Relaxed structures: Al0.8125Ga0.1875N/In0.1875Al0.8125N on GaN(0001)

Each layer is strained to the substrate's lattice, and an alloy is one quasirandom cell.

A superlattice of the two layers (Al41Ga3In4N48), relaxed in r2SCAN:
96
Lattice="6.364 0 0 -3.182 5.5114 0 0 0 30.2631" pbc="T T T"
N -0.001 1.836 0.619
N 3.182 1.817 0.649
N -1.577 4.59 0.669
N 1.577 4.59 0.669
Al 1.589 0.917 1.215
Al 4.774 0.917 1.217
Al 0 3.663 1.232
Al 3.181 3.663 1.197
N 1.589 0.918 3.112
N 4.774 0.918 3.117
N 0 3.664 3.127
N 3.181 3.665 3.105
Al 0.001 1.829 3.687
Al 3.18 1.833 3.685
Al -1.596 4.59 3.672
Al 1.595 4.588 3.676
N 0.002 1.792 5.58
N 3.179 1.832 5.597
N -1.626 4.611 5.57
N 1.625 4.608 5.578
Al 1.589 0.912 6.169
Al 4.774 0.916 6.159
Ga -0.004 3.671 6.171
Al 3.185 3.672 6.158
N 1.558 0.894 8.081
N 4.807 0.936 8.061
N -0.035 3.654 8.138
N 3.219 3.692 8.059
Al 0.002 1.829 8.679
Ga 3.183 1.837 8.681
Al -1.596 4.594 8.69
Ga 1.6 4.593 8.69
N 0 1.832 10.583
N -1.596 4.592 10.601
N 3.183 1.839 10.653
N 1.597 4.592 10.659
Al 1.581 0.918 11.175
Al 4.784 0.924 11.184
Al -0.005 3.664 11.169
Al 3.188 3.676 11.209
N 1.579 0.923 13.071
N 4.785 0.927 13.077
N -0.003 3.662 13.068
N 3.185 3.675 13.122
Al 3.182 1.812 13.641
Al -1.568 4.607 13.645
Al 1.568 4.607 13.638
Al 0.001 1.838 13.674
N 3.181 1.689 15.527
N -1.462 4.672 15.528
N 1.462 4.671 15.524
N 0.001 1.839 15.604
Al 1.603 0.916 16.177
Al 4.761 0.915 16.174
Al 0 3.69 16.169
In 3.182 3.676 16.178
N 1.596 0.922 18.11
N 4.768 0.922 18.109
N 0 3.682 18.093
N 3.182 3.677 18.306
Al 0 1.848 18.683
Al 3.182 1.829 18.744
Al -1.574 4.601 18.726
Al 1.575 4.601 18.726
N 0 1.855 20.604
N -1.578 4.595 20.614
N 1.578 4.595 20.614
N 3.182 1.842 20.65
Al 1.584 0.91 21.17
Al 4.78 0.91 21.171
Al 0 3.695 21.203
Al 3.182 3.705 21.19
N 1.574 0.782 23.028
N 4.789 0.782 23.029
N 0 3.807 23.112
N 3.182 3.825 23.141
In 3.182 1.826 23.805
Al -1.573 4.614 23.754
Al 1.573 4.614 23.754
In 0 1.842 23.862
N -1.462 4.679 25.701
N 1.461 4.679 25.7
N 3.182 1.696 25.951
N 0 1.838 26.031
Al 0 3.717 26.438
Al 1.602 0.891 26.499
Al 4.761 0.891 26.498
In 3.182 3.721 26.453
N 1.592 0.89 28.415
N 4.771 0.89 28.415
N 0 3.692 28.379
N 3.182 3.673 28.596
Al -0.001 1.834 28.958
Al 3.182 1.808 29.012
Al -1.576 4.591 29.043
Al 1.575 4.591 29.043
